Relaxed structures: amorphous Ta63Ga37 oxide

A learned potential made each cell by melting and quenching, and DFT then relaxed it at 0 K.

A cell of the glass, with its volume free (Ga12O68Ta20), relaxed in r2SCAN+rVV10:
100
Lattice="11.0241 0 0 0 11.0241 0 0 0 11.0241" pbc="T T T"
O 6.777 10.333 0.049
O 6.496 5.629 0.063
O 1.756 8.34 0.109
Ta 5.427 1.14 0.322
Ta 9.393 2.24 0.265
O 4.593 8.871 0.283
O 5.283 3.007 0.373
Ta 3.42 7.431 0.359
O 9.313 0.311 0.552
O 9.4 6.126 0.618
O 8.16 3.688 0.94
O 3.786 0.658 1.032
O 2.472 5.898 1.215
Ga 6.123 9.093 1.283
O 9.992 8.733 1.507
Ga 6.536 3.319 1.717
O 7.28 7.703 1.753
O 4.591 7.034 1.945
Ga 2.257 0.341 1.986
O 6.527 1.458 2.014
O 0.469 11.018 1.983
O 9.752 2.227 2.165
Ta 9.43 7.061 2.294
O 0.627 4.048 2.485
Ta 6.169 6.386 2.728
O 5.852 4.541 2.827
O 2.789 9.766 2.827
Ta 1.792 5.47 2.875
O 0.003 6.432 2.942
O 5.844 9.939 2.917
Ta 10.179 10.043 2.87
O 1.883 1.859 3.095
O 8.597 10.878 3.096
O 8.153 5.807 3.2
Ta 10.918 2.604 3.538
Ga 6.937 0.404 3.552
O 2.949 4.34 3.837
O 2.298 7.094 3.935
O 9.235 8.327 3.881
O 4.622 2.097 4.148
Ta 2.275 8.886 4.347
O 0.491 9.648 4.299
O 5.979 7.224 4.384
O 10.633 1.006 4.612
Ga 5.724 9.027 4.553
O 7.229 1.849 4.703
Ta 2.8 2.504 4.707
O 9.704 3.69 4.682
Ga 8.315 4.889 4.82
O 1.048 3.29 5.192
O 4.004 9.169 5.261
O 6.706 10.377 5.307
O 6.616 4.446 5.402
O 2.109 0.854 5.514
Ta 5.868 2.774 5.502
Ga 9.374 7.985 5.699
O 0.083 7.318 5.956
O 8.674 6.158 6.072
Ta 0.416 11 6.101
O 9.695 10.006 6.155
O 1.814 9.453 6.262
O 3.897 2.973 6.361
Ga 10.596 3.314 6.457
Ga 7.894 10.197 6.703
O 7.888 8.355 6.897
O 8.849 3.03 7.127
O 2.757 6.595 7.109
O 0.101 1.633 7.18
Ta 3.559 9.693 7.225
O 4.155 0.37 7.251
Ta 0.9 6.434 7.335
O 6.149 2.278 7.379
O 0.275 4.707 7.455
Ga 7.495 6.616 7.462
O 4.986 8.568 7.651
O 5.846 5.937 7.98
Ga 4.312 6.897 8.008
O 0.505 10.527 8.113
O 7.649 0.168 8.236
Ta 4.083 2.207 8.199
Ta 7.842 2.401 8.521
O 2.278 1.932 8.688
O 0.45 7.429 8.836
O 2.585 9.209 8.784
O 4.173 3.857 9.004
O 8.452 6.309 8.987
Ta 0.591 1.26 9.208
O 6.964 3.934 9.215
O 9.573 1.223 9.262
O 4.975 1.152 9.525
Ga 5.438 4.94 9.71
Ta 0.814 9.185 9.655
O 9.26 3.606 9.757
O 3.98 6.49 9.842
O 9.784 9.412 9.751
Ta 8.427 10.672 10.052
O 7.531 1.613 10.411
Ta 8.287 5.175 10.439
O 1.15 10.936 10.438
O 0.231 2.356 10.762

A cell of the glass, with its volume free (Ga12O68Ta20), relaxed in r2SCAN+rVV10:
100
Lattice="11.1387 0 0 0 11.1387 0 0 0 11.1387" pbc="T T T"
Ga 0.133 1.212 0.608
O 10.619 3.03 0.582
O 4.008 0.117 0.774
O 0.765 5.656 0.932
Ta 8.642 3.538 0.998
O 4.677 2.786 1.055
Ta 2.944 9.436 1.216
O 1.271 10.444 1.223
Ta 5.709 1.263 1.252
O 9.519 7.007 1.28
O 1.847 1.913 1.409
O 3.311 4.82 1.479
Ga 0.146 7.554 1.464
O 7.356 2.207 1.563
O 7.61 4.99 1.596
O 2.082 7.816 1.719
O 7.104 8.187 1.945
O 10.436 0.764 2.23
O 4.491 9.055 2.299
Ta 8.112 6.684 2.374
Ta 2.139 5.765 2.653
O 9.492 3.462 2.821
O 10.824 9.007 2.778
O 5.795 0.518 2.959
Ta 0.621 10.72 3.104
Ga 2.147 2.47 3.173
O 0.465 6.704 3.323
Ta 5.82 8.42 3.444
O 1.609 4.167 3.504
O 2.46 10.561 3.466
O 6.208 6.522 3.591
O 3.485 6.577 3.607
O 8.502 0.846 3.828
Ta 9.911 2.063 3.93
O 9.063 6.962 3.982
O 0.652 1.479 4.119
O 3.515 1.757 4.141
O 7.177 9.565 4.159
O 4.458 4.249 4.509
Ta 10.624 8.007 4.524
Ta 6.827 0.241 4.559
O 0.074 10.049 4.892
Ta 4.842 5.978 5.038
Ga 3.338 0.116 5.117
O 5.089 8.144 5.206
O 6.386 2.121 5.349
O 5.14 10.703 5.376
Ga 4.443 2.748 5.544
O 9.291 2.619 5.625
O 0.801 7.501 5.799
O 9.421 8.653 5.917
O 2.49 9.813 6.057
O 6.198 5.472 6.238
O 3.359 6.421 6.216
O 7.788 0.203 6.372
O 3.69 1.373 6.597
Ga 0.701 10.433 6.651
Ta 7.756 2.099 6.82
Ta 2.418 7.935 6.836
Ga 5.324 9.475 6.787
O 1.029 1.028 7.279
O 4.467 3.74 7.257
O 6.958 8.846 7.266
Ta 8.721 9.403 7.511
O 7.895 4.113 7.738
O 10.186 10.752 7.69
O 4.053 8.558 7.761
O 0.99 9.066 7.927
Ta 5.921 4.607 8
O 6.313 2.211 8.057
Ga 4.563 1.465 8.216
O 9.012 1.708 8.276
O 5.145 10.82 8.314
O 5.351 6.342 8.493
O 2.214 7.135 8.611
O 9.605 8.1 8.585
Ta 11.006 1.243 8.71
O 10.853 3.171 9.005
Ga 9.002 3.676 9.13
O 7.937 10.386 9.122
Ta 0.251 7.73 9.162
O 0.077 5.849 9.297
Ta 4.223 7.531 9.488
Ga 6.177 10.101 9.647
O 3.894 2.155 9.815
O 5.553 4.232 9.898
Ga 8.254 0.822 10.047
O 1.245 1.023 10.11
O 5.706 8.453 10.171
O 2.075 3.921 10.342
O 10.041 0.555 10.433
O 8.094 2.644 10.433
Ta 0.303 4.525 10.649
O 9.315 4.776 10.648
O 3.829 6.06 10.577
O 3.181 8.914 10.613
O 6.577 0.322 10.938
Ta 3.919 4.156 10.904
O 0.265 8.311 10.859
Ga 2.842 1.296 11.052

A cell of the glass, with its volume free (Ga12O68Ta20), relaxed in r2SCAN+rVV10:
100
Lattice="11.1305 0 0 0 11.1305 0 0 0 11.1305" pbc="T T T"
O 8.548 8.849 0.058
O 10.791 9.944 0.104
Ta 5.351 0.663 0.194
O 7.155 10.946 0.178
Ga 3.602 8.805 0.315
O 3.538 1.098 0.487
Ta 10.527 7.906 0.461
O 4.926 4.923 0.602
Ta 8.773 5.275 0.581
O 10.184 3.873 0.937
O 3.085 7.14 0.921
O 5.046 9.802 0.862
Ta 1.889 0.386 1.134
O 6.023 2.451 1.072
Ga 6.838 9.155 1.073
O 2.139 9.685 1.119
O 6.152 7.436 1.224
O 0.609 1.86 1.428
O 0.645 6.941 1.499
O 9.245 0.469 1.576
O 7.166 4.602 1.63
O 8.991 6.587 1.944
Ta 5.726 5.978 2.246
O 10.065 8.691 2.338
O 5.537 0.643 2.411
O 1.52 4.594 2.392
Ta 0.18 3.31 2.579
Ta 2.092 6.401 2.676
O 7.684 9.426 2.778
O 2.877 0.61 2.852
O 4.027 6.403 3.039
O 0.472 10.871 2.988
Ta 6.001 2.538 3.088
Ta 9.757 10.549 3.126
O 9.849 3.939 3.519
O 5.378 4.321 3.518
Ta 8.596 7.837 3.481
O 6.988 6.606 3.594
Ta 4.439 0.085 4.004
O 1.211 7.212 4.086
O 4.863 9.39 4.074
O 0.748 2.266 4.218
O 7.453 2.344 4.178
Ga 1.557 0.504 4.306
O 9.147 0.601 4.365
O 4.751 2.018 4.36
O 2.634 4.968 4.686
O 9.693 9.225 4.656
O 9.252 6.619 4.858
Ga 4.397 4.804 5.06
O 3.004 11.082 5.247
O 6.284 0.077 5.255
Ga 9.406 4.267 5.271
O 7.433 8.324 5.349
Ga 11.038 6.911 5.375
Ga 5.949 9.352 5.559
O 5.292 6.263 5.744
Ta 7.789 1.208 5.82
O 7.738 4.696 5.795
O 11.03 5.095 5.823
O 0.287 0.159 5.876
Ta 7.108 6.447 5.896
Ga 0.05 2.022 6.054
O 9.441 2.542 6.132
Ga 1.645 4.513 6.116
O 4.55 3.681 6.517
O 11.02 8.196 6.633
Ta 10.288 9.926 6.577
O 8.599 10.849 6.754
O 1.363 2.866 6.941
O 4.999 9.23 7.123
O 6.821 2.098 7.157
O 4.375 0.911 7.447
O 2.066 5.282 7.741
O 7.214 6.809 7.723
Ta 5.052 2.635 7.936
O 2.044 10.314 7.857
Ta 3.952 10.341 8.179
O 10.61 10.09 8.438
O 3.366 2.805 8.932
Ta 1.834 3.878 8.946
O 5.71 4.372 9.005
Ga 6.167 6.261 9.077
O 0.091 3.329 9.371
Ta 1.122 9.85 9.52
O 4.662 7.028 9.683
O 3.037 9.239 9.724
O 4.998 10.867 9.668
O 9.479 1.091 9.909
O 5.808 2.105 9.894
O 0.64 8.074 10.126
O 1.416 0.398 10.352
Ga 9.97 2.749 10.484
O 2.26 4.844 10.477
O 7.26 5.708 10.52
O 8.256 3.504 10.591
O 9.82 6.395 10.616
Ga 3.656 5.95 10.737
Ta 6.348 3.812 10.804
Ta 9.073 10.811 11.03

A cell of the glass, with its volume free (Ga12O68Ta20), relaxed in r2SCAN+rVV10:
100
Lattice="10.9703 0 0 0 10.9703 0 0 0 10.9703" pbc="T T T"
O 0.113 1.606 0.328
Ta 9.227 1.972 0.411
O 10.193 9.863 0.549
Ta 8.275 9.939 0.591
O 3.524 2.461 0.805
Ga 4.662 3.992 0.769
O 1.806 10.845 0.783
Ga 7.798 4.623 0.91
Ta 2.29 8.865 0.919
O 6.135 10.115 1.014
O 1.585 4.942 1.096
Ga 5.349 8.348 1.205
O 3.105 7.192 1.268
O 9.042 5.83 1.549
O 8.358 2.989 1.816
O 9.181 0.682 1.942
Ta 0.036 10.87 2.011
O 4.182 5.018 2.236
O 8.173 8.898 2.16
O 4.026 9.38 2.24
O 5.804 1.803 2.442
O 6.674 4.65 2.544
O 1.247 9.271 2.545
Ta 5.361 0.014 2.636
Ta 2.519 5.939 2.699
O 0.706 6.796 2.733
O 1.087 1.385 2.765
O 6.021 7.535 2.771
O 10.948 3.998 2.938
Ta 10.027 5.675 3.108
Ga 7.1 2.952 3.163
Ga 5.676 5.829 3.541
O 10.254 10.064 3.601
O 6.612 10.173 3.626
O 3.277 7.149 3.873
O 9.383 7.537 3.889
Ta 7.576 8.343 3.903
O 2.245 4.416 4.05
O 4.011 0.011 4.083
Ta 0.843 2.727 4.068
Ta 0.195 8.52 4.242
Ga 3.612 8.994 4.226
O 8.935 4.843 4.368
O 10.337 1.739 4.733
O 7.035 6.639 4.83
O 7.063 2.709 4.903
O 4.785 5.013 4.941
O 0.278 6.325 4.957
O 1.953 9.219 5.013
O 2.534 2.2 5.063
O 5 8.748 5.485
Ta 3.438 3.963 5.605
O 7.788 9.239 5.577
Ga 3.959 0.912 5.716
O 0.296 3.586 5.901
Ga 8.031 5.387 5.863
O 10.747 9.001 5.969
O 5.894 0.41 6.2
O 4.621 2.592 6.336
Ta 0.46 5.481 6.541
Ta 10.206 1.957 6.688
Ta 6.712 2.194 6.7
Ta 6.218 9.429 6.67
Ga 1.25 10.014 6.653
O 8.425 1.332 6.877
O 2.4 4.792 6.9
O 3.096 10.75 6.916
O 7.255 4.188 6.99
O 0.417 0.643 7.138
O 9.576 5.596 7.067
O 1.14 7.06 7.278
O 6.864 8.016 7.737
O 10.101 3.105 8.173
O 4.029 8.144 8.152
O 5.234 5.531 8.274
O 1.562 9.38 8.443
O 5.453 10.279 8.381
O 6.346 2.554 8.526
O 9.833 7.975 8.735
Ta 3.662 10.005 8.68
Ga 6.539 4.362 8.89
Ga 9.52 4.667 8.946
Ga 8.071 7.5 8.974
Ta 0.655 7.758 8.983
O 7.962 5.669 9.308
Ta 4.336 6.701 9.34
O 0.16 5.593 9.356
O 2.372 6.617 9.449
O 3.071 0.736 9.526
O 1.617 3.099 9.76
Ta 1.795 4.893 10.271
O 3.739 4.901 10.351
O 7.84 8.647 10.379
O 8.2 0.696 10.505
O 3.562 9.272 10.513
O 9.056 3.718 10.562
O 5.474 7.246 10.725
Ta 2.166 1.598 10.863
O 6.285 4.193 10.864
O 0.925 8.109 10.878
